Relaxed structures from a DFT study of CH2CNHCH2 adsorbed on Rh(111)

They can include metastable forms and reference structures, such as a clean host or a free molecule. Learned potentials proposed many of the starting structures, and made any amorphous part.

A slab (C3H5NRh64), relaxed in rev-vdW-DF2 with the first 32 atoms held:
73
Lattice="10.7803 0 0 -5.3901 9.336 0 0 0 22.5" pbc="T T F"
Rh 0 1.556 6
Rh 2.695 1.556 6
Rh 5.39 1.556 6
Rh 8.085 1.556 6
Rh -1.347 3.89 6
Rh 1.347 3.89 6
Rh 4.043 3.89 6
Rh 6.738 3.89 6
Rh -2.695 6.224 6
Rh 0 6.224 6
Rh 2.695 6.224 6
Rh 5.39 6.224 6
Rh -4.043 8.558 6
Rh -1.348 8.558 6
Rh 1.348 8.558 6
Rh 4.043 8.558 6
Rh 1.347 0.778 8.2
Rh 4.043 0.778 8.2
Rh 6.738 0.778 8.2
Rh 9.433 0.778 8.2
Rh 0 3.112 8.2
Rh 2.695 3.112 8.2
Rh 5.39 3.112 8.2
Rh 8.085 3.112 8.2
Rh -1.347 5.446 8.2
Rh 1.347 5.446 8.2
Rh 4.043 5.446 8.2
Rh 6.738 5.446 8.2
Rh -2.695 7.78 8.2
Rh 0 7.78 8.2
Rh 2.695 7.78 8.2
Rh 5.39 7.78 8.2
Rh 2.693 0.002 10.362
Rh 5.387 0.015 10.384
Rh 8.078 0.026 10.394
Rh 10.772 0.004 10.362
Rh 1.343 2.338 10.364
Rh 4.05 2.329 10.375
Rh 6.734 2.342 10.371
Rh 9.427 2.342 10.366
Rh -0.018 4.666 10.373
Rh 2.69 4.668 10.36
Rh 5.388 4.662 10.365
Rh 8.083 4.658 10.387
Rh -1.356 7.003 10.37
Rh 1.334 7.009 10.363
Rh 4.032 7.006 10.366
Rh 6.734 6.995 10.366
Rh 0.024 1.542 12.519
Rh 2.679 1.555 12.526
Rh 1.332 3.895 12.528
Rh 3.994 3.92 12.511
Rh -2.708 6.239 12.54
Rh -0.02 6.219 12.529
Rh 2.673 6.229 12.528
Rh 5.368 6.239 12.535
Rh 1.338 8.534 12.528
Rh 4.039 8.544 12.531
Rh -4.048 8.556 12.526
Rh -1.357 8.564 12.531
Rh 5.367 1.546 12.64
Rh 8.117 1.526 12.591
Rh -1.348 3.874 12.64
Rh 6.686 3.954 12.619
C 6.688 2.739 14.192
N 7.983 2.316 14.584
C -1.736 3.334 14.609
C 5.539 2.076 14.718
H 4.656 2.681 14.943
H -0.847 2.898 15.082
H -2.079 4.24 15.13
H 8.025 1.6 15.323
H 5.689 1.225 15.399

A slab (C3H5NRh64), relaxed in rev-vdW-DF2 with the first 32 atoms held:
73
Lattice="10.7803 0 0 -5.3901 9.336 0 0 0 22.5" pbc="T T F"
Rh 0 1.556 6
Rh 2.695 1.556 6
Rh 5.39 1.556 6
Rh 8.085 1.556 6
Rh -1.347 3.89 6
Rh 1.347 3.89 6
Rh 4.043 3.89 6
Rh 6.738 3.89 6
Rh -2.695 6.224 6
Rh 0 6.224 6
Rh 2.695 6.224 6
Rh 5.39 6.224 6
Rh -4.043 8.558 6
Rh -1.348 8.558 6
Rh 1.348 8.558 6
Rh 4.043 8.558 6
Rh 1.347 0.778 8.2
Rh 4.043 0.778 8.2
Rh 6.738 0.778 8.2
Rh 9.433 0.778 8.2
Rh 0 3.112 8.2
Rh 2.695 3.112 8.2
Rh 5.39 3.112 8.2
Rh 8.085 3.112 8.2
Rh -1.347 5.446 8.2
Rh 1.347 5.446 8.2
Rh 4.043 5.446 8.2
Rh 6.738 5.446 8.2
Rh -2.695 7.78 8.2
Rh 0 7.78 8.2
Rh 2.695 7.78 8.2
Rh 5.39 7.78 8.2
Rh 2.692 0.004 10.362
Rh 5.39 0.003 10.37
Rh 8.069 0.006 10.382
Rh 10.766 0.007 10.366
Rh 1.345 2.34 10.366
Rh 4.059 2.327 10.393
Rh 6.736 2.335 10.372
Rh 9.42 2.338 10.366
Rh -0.006 4.675 10.361
Rh 2.699 4.674 10.365
Rh 5.394 4.664 10.381
Rh 8.067 4.664 10.377
Rh -1.354 7.004 10.361
Rh 1.345 7.019 10.372
Rh 4.036 7.008 10.373
Rh 6.73 7.003 10.363
Rh 0.005 1.568 12.536
Rh 2.666 1.565 12.53
Rh -1.32 3.913 12.511
Rh 1.342 3.906 12.528
Rh 4.008 3.916 12.528
Rh -2.704 6.237 12.525
Rh -0.004 6.234 12.524
Rh 2.681 6.242 12.533
Rh 5.383 6.233 12.533
Rh -1.389 8.548 12.519
Rh -4.057 8.564 12.527
Rh 4.044 8.559 12.54
Rh 5.332 1.553 12.587
Rh 8.147 1.56 12.624
Rh 6.723 3.915 12.638
Rh 1.321 8.568 12.639
C 7.088 2.169 14.197
N 6.072 1.262 14.587
C 1.021 9.169 14.605
C 7.079 3.497 14.72
H 8.041 3.966 14.944
H 0.191 8.62 15.069
H 1.972 9.002 15.133
H 5.432 1.587 15.325
H 6.264 3.787 15.399

A slab (C3H5NRh64), relaxed in rev-vdW-DF2 with the first 32 atoms held:
73
Lattice="10.7803 0 0 -5.3901 9.336 0 0 0 22.5" pbc="T T F"
Rh 0 1.556 6
Rh 2.695 1.556 6
Rh 5.39 1.556 6
Rh 8.085 1.556 6
Rh -1.347 3.89 6
Rh 1.347 3.89 6
Rh 4.043 3.89 6
Rh 6.738 3.89 6
Rh -2.695 6.224 6
Rh 0 6.224 6
Rh 2.695 6.224 6
Rh 5.39 6.224 6
Rh -4.043 8.558 6
Rh -1.348 8.558 6
Rh 1.348 8.558 6
Rh 4.043 8.558 6
Rh 1.347 0.778 8.2
Rh 4.043 0.778 8.2
Rh 6.738 0.778 8.2
Rh 9.433 0.778 8.2
Rh 0 3.112 8.2
Rh 2.695 3.112 8.2
Rh 5.39 3.112 8.2
Rh 8.085 3.112 8.2
Rh -1.347 5.446 8.2
Rh 1.347 5.446 8.2
Rh 4.043 5.446 8.2
Rh 6.738 5.446 8.2
Rh -2.695 7.78 8.2
Rh 0 7.78 8.2
Rh 2.695 7.78 8.2
Rh 5.39 7.78 8.2
Rh 0.002 0.001 10.361
Rh 2.692 0.006 10.37
Rh 5.385 0.002 10.359
Rh -1.346 2.347 10.367
Rh 4.03 2.343 10.364
Rh 6.733 2.341 10.363
Rh 1.339 2.361 10.379
Rh -2.695 4.676 10.373
Rh -0.002 4.683 10.366
Rh 2.668 4.666 10.383
Rh 5.379 4.667 10.371
Rh -4.035 6.993 10.384
Rh -1.359 6.998 10.376
Rh 1.341 6.995 10.374
Rh 4.041 6.993 10.374
Rh 2.694 9.334 10.357
Rh -0.007 1.519 12.51
Rh 8.075 1.547 12.519
Rh 2.676 1.578 12.538
Rh 5.383 1.571 12.53
Rh -1.374 3.836 12.522
Rh 4.011 3.898 12.541
Rh 6.689 3.881 12.529
Rh 2.695 6.236 12.53
Rh 5.405 6.22 12.543
Rh -4.043 8.549 12.535
Rh -1.379 8.631 12.514
Rh 1.374 8.596 12.518
Rh 4.045 8.552 12.532
Rh 0.02 6.334 12.621
Rh 1.294 3.896 12.704
Rh -2.687 6.191 12.714
C -1.302 5.794 14.168
N -0.986 4.404 14.483
C 0.428 3.994 14.621
C -0.495 6.833 14.696
H -0.915 7.842 14.788
H 0.452 3.006 15.098
H -1.647 3.96 15.131
H 1.022 4.723 15.191
H 0.31 6.62 15.409

A slab (C3H5NRh64), relaxed in rev-vdW-DF2 with the first 32 atoms held:
73
Lattice="10.7803 0 0 -5.3901 9.336 0 0 0 22.5" pbc="T T F"
Rh 0 1.556 6
Rh 2.695 1.556 6
Rh 5.39 1.556 6
Rh 8.085 1.556 6
Rh -1.347 3.89 6
Rh 1.347 3.89 6
Rh 4.043 3.89 6
Rh 6.738 3.89 6
Rh -2.695 6.224 6
Rh 0 6.224 6
Rh 2.695 6.224 6
Rh 5.39 6.224 6
Rh -4.043 8.558 6
Rh -1.348 8.558 6
Rh 1.348 8.558 6
Rh 4.043 8.558 6
Rh 1.347 0.778 8.2
Rh 4.043 0.778 8.2
Rh 6.738 0.778 8.2
Rh 9.433 0.778 8.2
Rh 0 3.112 8.2
Rh 2.695 3.112 8.2
Rh 5.39 3.112 8.2
Rh 8.085 3.112 8.2
Rh -1.347 5.446 8.2
Rh 1.347 5.446 8.2
Rh 4.043 5.446 8.2
Rh 6.738 5.446 8.2
Rh -2.695 7.78 8.2
Rh 0 7.78 8.2
Rh 2.695 7.78 8.2
Rh 5.39 7.78 8.2
Rh 2.686 0.002 10.361
Rh 5.383 -0.001 10.366
Rh 8.08 0.001 10.363
Rh 10.775 0.004 10.362
Rh 4.032 2.342 10.365
Rh 6.725 2.343 10.366
Rh 9.428 2.34 10.363
Rh 1.341 2.351 10.377
Rh 0.005 4.666 10.382
Rh 2.693 4.668 10.372
Rh 5.376 4.679 10.382
Rh 8.076 4.67 10.373
Rh -1.351 6.996 10.365
Rh 1.361 6.991 10.392
Rh 4.04 7 10.37
Rh 6.721 6.996 10.372
Rh 2.689 1.52 12.511
Rh 5.382 1.545 12.536
Rh -0.016 1.557 12.525
Rh 8.073 1.565 12.527
Rh -1.36 3.891 12.533
Rh 6.737 3.888 12.54
Rh -2.719 6.227 12.533
Rh -0.04 6.241 12.528
Rh -4.054 8.556 12.524
Rh -1.365 8.554 12.528
Rh 1.325 8.578 12.53
Rh 4.03 8.598 12.52
Rh 4.07 3.833 12.623
Rh 1.319 3.891 12.641
Rh 5.367 6.241 12.64
Rh 2.668 6.276 12.585
C 3.009 4.436 14.196
N 3.282 5.773 14.582
C 4.691 6.192 14.605
C 1.86 3.775 14.723
H 1.935 2.706 14.94
H 5.306 5.449 15.133
H 4.751 7.184 15.073
H 2.68 6.167 15.319
H 1.202 4.331 15.407
